Relaxed crystal structures

PdCl2 (R-3), relaxed in PBE:
{"group": "R-3", "cell": {"a": 14.092, "c": 9.443}, "sites": [["Pd", "18f", 0.1531, 0.1092, 0.1444], ["Cl", "18f", 0.0436, 0.1515, 0.2853], ["Cl", "18f", 0.2598, 0.0647, -0.0002]]}

PdCl2 (P21/c), relaxed in PBE:
{"group": "P2_1/c", "cell": {"a": 6.481, "b": 4.46, "c": 6.315, "beta": 110.32}, "sites": [["Pd", "2a", 0, 0, 0], ["Cl", "4e", 0.204, 0.3206, 0.2876]]}

PdCl2 (Im-3m), relaxed in PBE:
{"group": "Im-3m", "cell": {"a": 10.892}, "sites": [["Pd", "12e", 0.2159, 0, 0], ["Cl", "24h", 0, 0.214, 0.214]]}

PdCl2 (P6/m), relaxed in PBE:
{"group": "P6/m", "cell": {"a": 10.276, "c": 7.308}, "sites": [["Pd", "6j", 0.3252, 0.2675, 0], ["Cl", "12l", 0.3817, 0.1352, 0.2132]]}

PdCl2 (Pmma), relaxed in PBE:
{"group": "Pmma", "cell": {"a": 6.414, "b": 7.281, "c": 4.629}, "sites": [["Pd", "2a", 0, 0, 0], ["Cl", "4k", 0.25, 0.215, 0.1324]]}

PdCl2 (C2/m), relaxed in PBE:
{"group": "C2/m", "cell": {"a": 9.213, "b": 3.406, "c": 6.654, "beta": 104.43}, "sites": [["Pd", "2a", 0, 0, 0], ["Cl", "4i", 0.0943, 0.5, 0.2336]]}

PdCl2 (R3m), relaxed in PBE:
{"group": "R3m", "cell": {"a": 14.992, "c": 9.726}, "sites": [["Pd", "9b", 0.0763, -0.0763, 0.147], ["Pd", "9b", 0.0765, -0.0765, -0.1573], ["Cl", "9b", -0.0736, 0.0736, 0.2765], ["Cl", "9b", -0.0737, 0.0737, -0.2869], ["Cl", "18c", 0.216, 0.2267, -0.0052]]}

PdCl2 (P-3m1), relaxed in PBE:
{"group": "P-3m1", "cell": {"a": 7.258, "c": 5.708}, "sites": [["Pd", "3e", 0.5, 0, 0], ["Cl", "6i", 0.1824, -0.1824, 0.2066]]}

PdCl2 (I4/m), relaxed in PBE:
{"group": "I4/m", "cell": {"a": 8.696, "c": 15.221}, "sites": [["Pd", "4e", 0, 0, 0.1545], ["Pd", "8h", 0.2587, -0.0814, 0], ["Cl", "8h", 0.3366, 0.1758, 0], ["Cl", "16i", 0.2556, -0.0806, 0.1532]]}

PdCl2 (P4/mmm), relaxed in PBE:
{"group": "P4/mmm", "cell": {"a": 7.445, "c": 7.311}, "sites": [["Pd", "4l", 0.2754, 0, 0], ["Cl", "8r", 0.2334, 0.2334, 0.2108]]}
